Relaxed structures: Im-3m Mo(110) on Pmc21 AlGaN2(010) [wurtzite (10-10)]

9 cells of Mo(110) on 4 of AlGaN2(010), with [1-13] along [001]; the film is strained by +4.5% and −3.1% in the plane and −0.8% along its normal. The learned potential PET-MAD placed the film on the substrate, for up to three pairs of terminations. DFT then relaxed up to 6 Å on each side of the interface, with the rest of the substrate held and the rest of the film rigid, and the same atoms of each slab alone.

The interface (Al32Ga32Mo54N64), relaxed in r2SCAN+rVV10:
182
Lattice="0 5.0877 0 -12.5658 0 0 0 0 46.08" pbc="T T F"
N -9.424 1.965 6.61
N -6.283 1.965 6.61
N -3.141 1.965 6.61
N 0 1.965 6.61
Ga -9.425 0.17 6.823
Ga -6.283 0.17 6.823
Ga -3.142 0.17 6.823
Ga 0 0.17 6.823
Al -10.994 2.531 7.372
Al -7.853 2.531 7.372
Al -4.711 2.531 7.372
Al -1.57 2.531 7.372
N -10.995 4.422 7.479
N -7.853 4.422 7.479
N -4.712 4.422 7.479
N -1.57 4.422 7.479
N -10.995 1.895 9.214
N -7.854 1.895 9.214
N -4.713 1.895 9.214
N -1.571 1.895 9.214
Al -10.995 0.012 9.298
Al -7.854 0.012 9.298
Al -4.712 0.012 9.298
Al -1.571 0.012 9.298
Ga -9.425 2.53 10.141
Ga -6.283 2.53 10.141
Ga -3.142 2.53 10.141
Ga -0.001 2.53 10.141
N -9.425 4.499 10.123
N -6.283 4.499 10.123
N -3.142 4.499 10.123
N 0 4.499 10.123
Ga -9.424 0.002 11.981
Ga -6.283 0.002 11.981
Ga -3.142 0.002 11.981
Ga 0 0.002 11.981
N -9.424 1.963 12.01
N -6.283 1.963 12.01
N -3.142 1.963 12.01
N 0 1.963 12.01
Al -10.995 2.544 12.882
Al -7.854 2.544 12.882
Al -4.712 2.544 12.882
Al -1.571 2.544 12.882
N -10.995 4.433 12.919
N -7.854 4.433 12.919
N -4.712 4.433 12.919
N -1.571 4.433 12.919
N -10.995 1.889 14.647
N -7.854 1.889 14.647
N -4.712 1.889 14.647
N -1.571 1.889 14.647
Al -10.995 0 14.685
Al -7.854 0 14.685
Al -4.712 0 14.685
Al -1.571 0 14.685
Ga -9.424 2.546 15.586
Ga -6.283 2.546 15.586
Ga -3.142 2.546 15.586
Ga 0 2.546 15.586
N -9.424 4.507 15.557
N -6.283 4.507 15.557
N -3.142 4.507 15.557
N 0 4.507 15.557
Ga -9.424 0.002 17.416
Ga -6.283 0.002 17.416
Ga -3.142 0.002 17.416
Ga 0 0.002 17.416
N -9.424 1.963 17.445
N -6.283 1.963 17.445
N -3.142 1.963 17.445
N 0 1.963 17.445
Al -10.995 2.544 18.317
Al -7.854 2.544 18.317
Al -4.712 2.544 18.317
Al -1.571 2.544 18.317
N -10.995 4.433 18.355
N -7.854 4.433 18.355
N -4.712 4.433 18.355
N -1.571 4.433 18.355
Al -10.995 0 20.12
Al -7.854 0 20.12
Al -4.712 0 20.12
Al -1.571 0 20.12
N -10.995 1.889 20.082
N -7.854 1.889 20.082
N -4.712 1.889 20.082
N -1.571 1.889 20.082
Ga -9.424 2.546 21.021
Ga -6.283 2.546 21.021
Ga -3.142 2.546 21.021
Ga 0 2.546 21.021
N -9.424 4.507 20.992
N -6.283 4.507 20.992
N -3.142 4.507 20.992
N 0 4.507 20.992
Ga -3.152 0.008 22.849
Ga -12.551 0.005 22.851
N -12.554 1.963 22.867
N -9.419 1.955 22.873
N -6.286 1.955 22.865
N -3.14 1.964 22.859
Ga -9.416 5.084 22.863
Ga -6.295 5.086 22.859
Al -10.988 2.543 23.746
Al -7.85 2.532 23.747
Al -4.712 2.546 23.718
Al -1.566 2.561 23.711
N -10.982 4.431 23.803
N -7.854 4.421 23.827
N -4.727 4.431 23.791
N -1.571 4.443 23.755
N -1.558 1.886 25.45
Al -1.569 0.011 25.522
N -7.829 1.846 25.494
N -10.98 1.865 25.502
N -4.683 1.863 25.452
Al -7.852 5.041 25.63
Al -10.982 5.07 25.595
Al -4.727 5.059 25.58
Ga -3.105 2.509 26.444
Ga -0.006 2.498 26.448
N -3.129 4.513 26.368
N -0.02 4.476 26.364
Ga -6.215 2.415 26.479
Ga -9.393 2.477 26.488
N -9.432 4.507 26.544
N -6.289 4.479 26.561
Mo -0.195 4.415 28.421
Mo -3.023 4.859 28.4
Mo -5.802 0.34 28.559
Mo -8.61 0.974 28.65
Mo -10.039 3.899 28.625
Mo -11.381 1.597 28.717
Mo -1.624 2.037 28.712
Mo -7.25 3.277 28.706
Mo -4.439 2.556 28.777
Mo -10.717 0.124 30.808
Mo -0.954 0.666 30.784
Mo -3.748 1.238 30.798
Mo -6.546 1.828 30.812
Mo -9.3 2.397 30.811
Mo -12.091 2.952 30.79
Mo -2.299 3.521 30.764
Mo -5.113 4.098 30.793
Mo -7.916 4.662 30.81
Mo -5.821 0.404 33.005
Mo -8.621 0.98 33.014
Mo -11.415 1.547 33.008
Mo -1.634 2.1 32.994
Mo -4.42 2.664 33.002
Mo -7.214 3.236 33.01
Mo -10.014 3.807 33.004
Mo -0.241 4.37 33.009
Mo -3.025 4.92 33.011
Mo -10.71 0.127 35.219
Mo -0.937 0.692 35.219
Mo -3.729 1.258 35.219
Mo -6.522 1.823 35.219
Mo -9.314 2.388 35.219
Mo -12.107 2.954 35.219
Mo -2.333 3.519 35.219
Mo -5.126 4.084 35.219
Mo -7.918 4.649 35.219
Mo -5.82 0.407 37.434
Mo -8.613 0.973 37.434
Mo -11.405 1.538 37.434
Mo -1.631 2.103 37.434
Mo -4.424 2.669 37.434
Mo -7.216 3.234 37.434
Mo -10.009 3.799 37.434
Mo -0.235 4.365 37.434
Mo -3.028 4.93 37.434
Mo -10.706 0.127 39.527
Mo -0.933 0.692 39.527
Mo -3.725 1.257 39.527
Mo -6.518 1.822 39.527
Mo -9.31 2.388 39.527
Mo -12.103 2.953 39.527
Mo -2.329 3.518 39.527
Mo -5.122 4.084 39.527
Mo -7.914 4.649 39.527

The strained slab of Im-3m Mo(110) alone (Mo54), relaxed in r2SCAN+rVV10:
54
Lattice="0 5.0877 0 -12.5658 0 0 0 0 24" pbc="T T F"
Mo -5.813 0.419 6.567
Mo -8.606 0.985 6.567
Mo -11.398 1.55 6.567
Mo -1.625 2.115 6.567
Mo -4.417 2.681 6.567
Mo -7.209 3.246 6.567
Mo -10.002 3.811 6.567
Mo -0.228 4.377 6.567
Mo -3.021 4.942 6.567
Mo -10.7 0.137 8.662
Mo -0.927 0.702 8.662
Mo -3.719 1.268 8.662
Mo -6.511 1.833 8.662
Mo -9.304 2.398 8.662
Mo -12.096 2.964 8.662
Mo -2.323 3.529 8.662
Mo -5.115 4.094 8.662
Mo -7.908 4.66 8.662
Mo -5.814 0.42 10.888
Mo -8.606 0.985 10.888
Mo -11.398 1.55 10.888
Mo -1.625 2.115 10.888
Mo -4.417 2.681 10.888
Mo -7.21 3.246 10.888
Mo -10.002 3.812 10.888
Mo -0.229 4.377 10.888
Mo -3.021 4.942 10.888
Mo -10.7 0.137 13.095
Mo -0.927 0.703 13.095
Mo -3.719 1.268 13.095
Mo -6.512 1.833 13.095
Mo -9.304 2.398 13.095
Mo -12.097 2.964 13.095
Mo -2.323 3.529 13.095
Mo -5.116 4.094 13.095
Mo -7.908 4.66 13.095
Mo -5.81 0.418 15.31
Mo -8.602 0.983 15.31
Mo -11.395 1.548 15.31
Mo -1.621 2.114 15.31
Mo -4.414 2.679 15.31
Mo -7.206 3.244 15.31
Mo -9.999 3.809 15.31
Mo -0.225 4.375 15.31
Mo -3.018 4.94 15.31
Mo -10.696 0.137 17.403
Mo -0.923 0.702 17.403
Mo -3.715 1.267 17.403
Mo -6.508 1.833 17.403
Mo -9.3 2.398 17.403
Mo -12.092 2.963 17.403
Mo -2.319 3.528 17.403
Mo -5.112 4.094 17.403
Mo -7.904 4.659 17.403
